Relaxed crystal structures

Th2RuSi3 (Imm2), relaxed in r2SCAN+rVV10:
{"group": "Imm2", "cell": {"a": 4.216, "b": 4.047, "c": 14.359}, "sites": [["Th", "2a", 0, 0, 0], ["Th", "2b", 0, 0.5, 0.2549], ["Ru", "2a", 0, 0, 0.4185], ["Si", "2a", 0, 0, 0.5822], ["Si", "2b", 0, 0.5, 0.6706], ["Si", "2b", 0, 0.5, 0.8354]]}

ThRuBe (P-6m2), relaxed in r2SCAN+rVV10:
{"group": "P-6m2", "cell": {"a": 3.995, "c": 4}, "sites": [["Th", "1a", 0, 0, 0], ["Be", "1d", "1/3", "2/3", 0.5], ["Ru", "1f", "2/3", "1/3", 0.5]]}

ThIrCu (P-6m2), relaxed in r2SCAN+rVV10:
{"group": "P-6m2", "cell": {"a": 4.279, "c": 3.777}, "sites": [["Th", "1a", 0, 0, 0], ["Cu", "1d", "1/3", "2/3", 0.5], ["Ir", "1f", "2/3", "1/3", 0.5]]}

Th3Bi2Te (P4/mmm), relaxed in r2SCAN+rVV10:
{"group": "P4/mmm", "cell": {"a": 3.908, "c": 11.651}, "sites": [["Te", "1a", 0, 0, 0], ["Th", "2h", 0.5, 0.5, 0.1668], ["Bi", "2g", 0, 0, 0.3309], ["Th", "1d", 0.5, 0.5, 0.5]]}

Th3Sb2Te (I4/mmm), relaxed in r2SCAN+rVV10:
{"group": "I4/mmm", "cell": {"a": 4.479, "c": 18.996}, "sites": [["Te", "2a", 0, 0, 0], ["Th", "2b", 0, 0, 0.5], ["Th", "4e", 0, 0, 0.1684], ["Sb", "4e", 0, 0, 0.334]]}

Th2Te (I4/mmm), relaxed in r2SCAN+rVV10:
{"group": "I4/mmm", "cell": {"a": 3.842, "c": 12.874}, "sites": [["Te", "2a", 0, 0, 0], ["Th", "4e", 0, 0, 0.3523]]}

ThSb2 (P4/nmm), relaxed in LDA:
{"group": "P4/nmm", "origin": 2, "cell": {"a": 4.345, "c": 8.919}, "sites": [["Th", "2c", 0.25, 0.25, 0.2777], ["Sb", "2a", 0.75, 0.25, 0], ["Sb", "2c", 0.25, 0.25, 0.6376]]}
